Relaxed structures: I41/amd BaCu2O2(001) on P4/nmm AgLaOS(001)

1 cell of BaCu2O2(001) on 2 of AgLaOS(001), with [010] along [110]; the film is strained by +0.7% and +0.7% in the plane and −0.3% along its normal. The learned potential PET-MAD placed the film on the substrate, for up to three pairs of terminations. DFT then relaxed up to 6 Å on each side of the interface, with the rest of the substrate held and the rest of the film rigid, and the same atoms of each slab alone.

The interface (8 Ag, 8 Ba, 16 Cu, 8 La, 24 O and 8 S atoms), relaxed in r2SCAN+rVV10:
72
Lattice="4.0521 4.0521 0 -4.0521 4.0521 0 0 0 50.4" pbc="T T F"
Ag 0.002 4.048 6.877
Ag 0.002 8.1 6.877
S -0.01 2.021 8.08
S -0.01 6.073 8.08
La -2.028 4.052 9.73
La 2.024 4.052 9.73
O 2.026 2.026 10.946
O -0.001 4.051 10.92
O 4.051 4.051 10.92
O 2.025 6.078 10.946
La 0 2.026 12.175
La 0 6.078 12.175
S -2.026 4.052 13.711
S 2.026 4.052 13.711
Ag 0 0 15.449
Ag -2.026 2.026 15.449
Ag 2.026 2.026 15.449
Ag 0 4.052 15.449
S 0 2.026 17.187
S 0 6.078 17.187
La -2.026 4.052 18.722
La 2.026 4.052 18.722
O -4.048 4.05 19.95
O -0.004 4.057 19.943
O 2.015 6.083 19.949
O -2.024 6.072 19.97
La -0.02 2.032 21.158
La -0.003 6.082 21.21
S -1.923 3.994 22.788
S 2.085 4.163 22.808
Ag 1.595 2.067 23.966
Cu -2.291 2.676 24.403
Ag -0.237 4.414 24.809
Ba 3.27 4.112 25.869
O 1.115 5.864 25.867
O 1.121 1.955 26.154
Cu 0.174 3.052 27.237
Cu -1.844 5.066 27.256
O -0.808 4.076 28.358
Ba 1.192 6.089 28.414
O 3.198 4.055 28.516
Cu 0.161 1.013 29.663
Cu 2.184 3.036 29.654
O 1.175 2.026 30.806
Ba -0.851 4.055 30.916
O 1.176 6.08 31.026
Cu 2.189 5.068 32.166
Cu 0.164 7.094 32.165
O 3.203 4.055 33.304
Ba 1.173 2.03 33.414
O -0.855 4.057 33.523
Cu -1.866 3.041 34.662
Cu 0.16 5.068 34.663
O 1.175 6.079 35.803
Ba 3.201 4.055 35.912
O 1.176 2.028 36.022
Cu 0.164 3.042 37.161
Cu -1.863 5.068 37.163
O -0.849 4.055 38.3
Ba 1.174 6.082 38.411
O 3.197 4.057 38.519
Cu 0.143 1.002 39.719
Cu 2.199 3.057 39.707
O 1.179 2.032 40.855
Ba -0.854 4.06 40.935
O 1.254 6.165 40.911
Cu 2.269 5.066 41.967
Cu 0.151 7.181 41.964
O 3.246 4.107 43.148
O -0.833 4.075 43.526
Cu 0.44 5.349 43.495
Ba 1.129 1.985 43.555

The strained slab of I41/amd BaCu2O2(001) alone (8 Ba, 16 Cu and 16 O atoms), relaxed in r2SCAN+rVV10:
40
Lattice="4.0521 4.0521 0 -4.0521 4.0521 0 0 0 32" pbc="T T F"
Ba 3.071 4.054 7.139
O 1.315 5.975 7.133
Cu -1.67 3.356 7.166
O 1.175 2.096 7.523
Cu 0.18 3.055 8.695
Cu -1.919 5.16 8.681
O -0.849 4.142 9.75
O 3.147 4.076 9.829
Ba 1.112 6.093 9.752
Cu 0.122 1.038 10.973
Cu 2.13 3.045 10.976
O 1.134 2.03 12.153
Ba -0.893 4.059 12.262
O 1.135 6.084 12.373
Cu 2.148 5.072 13.513
Cu 0.123 7.098 13.512
O 3.161 4.059 14.651
Ba 1.132 2.034 14.761
O -0.896 4.061 14.87
Cu -1.907 3.044 16.009
Cu 0.118 5.072 16.009
O 1.134 6.082 17.149
Ba 3.159 4.059 17.259
O 1.135 2.032 17.369
Cu 0.123 3.045 18.508
Cu -1.904 5.072 18.509
O -0.891 4.059 19.647
Ba 1.132 6.086 19.757
O 3.156 4.061 19.866
Cu 0.101 1.006 21.066
Cu 2.158 3.06 21.054
O 1.137 2.036 22.201
Ba -0.895 4.064 22.282
O 1.212 6.169 22.258
Cu 2.227 5.069 23.314
Cu 0.11 7.184 23.311
O 3.205 4.11 24.494
Cu 0.398 5.353 24.842
Ba 1.088 1.989 24.901
O -0.875 4.078 24.873
